Relaxed structures: In0.0625Al0.125Ga0.8125As0.75P0.25/GaAs0.8125P0.1875 on GaAs(001)

Each layer is strained to the substrate's lattice, and an alloy is one quasirandom cell.

A superlattice of the two layers (Al4As39Ga43InP9), relaxed in r2SCAN:
96
Lattice="7.9917 0 0 0 7.9917 0 0 0 33.5256" pbc="T T T"
Ga 3.996 4.045 0.622
Ga 0.004 3.999 0.686
Ga 4.036 7.946 0.703
Al 7.95 7.988 0.735
As 5.968 4.012 2.048
As 2.029 4.008 2.066
As 2.005 7.98 2.102
P 5.986 7.984 2.083
Ga 5.965 1.977 3.415
Al 5.983 6.026 3.441
Ga 2.036 2.013 3.483
Ga 2.021 5.978 3.514
As 7.973 2.085 4.802
As 7.971 5.907 4.844
As 4.025 1.992 4.911
As 4.029 6.001 4.916
Ga 4.046 0.001 6.342
In 7.952 0.017 6.343
Ga 4.05 3.995 6.326
Ga 7.936 3.98 6.331
As 2.006 3.984 7.704
P 5.983 3.983 7.706
As 2.1 0.012 7.791
P 5.894 0.008 7.794
Ga 5.966 5.972 9.045
Ga 5.931 2.014 9.084
Ga 2.014 5.979 9.13
Ga 2.061 2.013 9.169
P 4.021 2.013 10.511
As 7.968 1.991 10.471
As 4.017 5.975 10.518
As 7.961 6.001 10.473
Ga 4.048 0.049 11.87
Al 7.934 0.005 11.898
Ga 4.01 3.943 11.879
Ga 7.976 3.991 11.865
As 2 0.009 13.241
P 5.986 0.012 13.264
As 1.993 3.985 13.263
As 5.997 3.985 13.292
Al 5.983 6.046 14.624
Ga 6 1.948 14.655
Ga 1.991 1.99 14.673
Ga 2.006 6 14.655
As 7.982 6.008 16.04
As 4 1.989 16.063
As 7.987 1.982 16.087
As 4.004 6.001 16.056
Ga 4.002 3.996 17.461
Ga 7.984 4.012 17.464
Ga 0.003 7.972 17.492
Ga 3.991 7.99 17.476
As 2.001 4.007 18.869
As 5.989 4.008 18.883
As 2.004 7.98 18.894
As 5.987 7.979 18.889
Ga 1.995 2.003 20.271
Ga 5.996 1.999 20.274
Ga 2.041 5.988 20.315
Ga 5.95 5.992 20.318
As 0 1.999 21.692
As 3.995 2 21.669
As 0 5.992 21.693
P 3.995 5.991 21.675
Ga 3.996 4.04 23.036
Ga 3.995 7.947 23.034
Ga 0 3.998 23.106
Ga 0 7.989 23.104
As 2.024 4.002 24.48
As 5.968 4.002 24.48
As 2.023 7.985 24.481
As 5.968 7.986 24.481
Ga 2.056 1.999 25.888
Ga 5.936 2 25.889
Ga 2.05 5.993 25.896
Ga 5.942 5.992 25.897
As 0.001 5.991 27.248
As 0.001 2.002 27.251
P 3.995 2 27.258
P 3.995 5.993 27.259
Ga 3.996 0.001 28.576
Ga 3.993 3.996 28.583
Ga 0 7.985 28.647
Ga 0.004 4.005 28.663
As 2.023 4.005 30.045
As 5.97 4.004 30.028
As 2.018 7.985 30.019
As 5.974 7.986 30.02
Ga 2.007 1.987 31.426
Ga 5.986 1.997 31.418
Ga 5.942 5.998 31.449
Ga 2.052 6.009 31.463
As 4 1.981 32.832
As 7.989 1.984 32.827
P 4.004 6.014 32.825
As 7.987 6.008 32.822
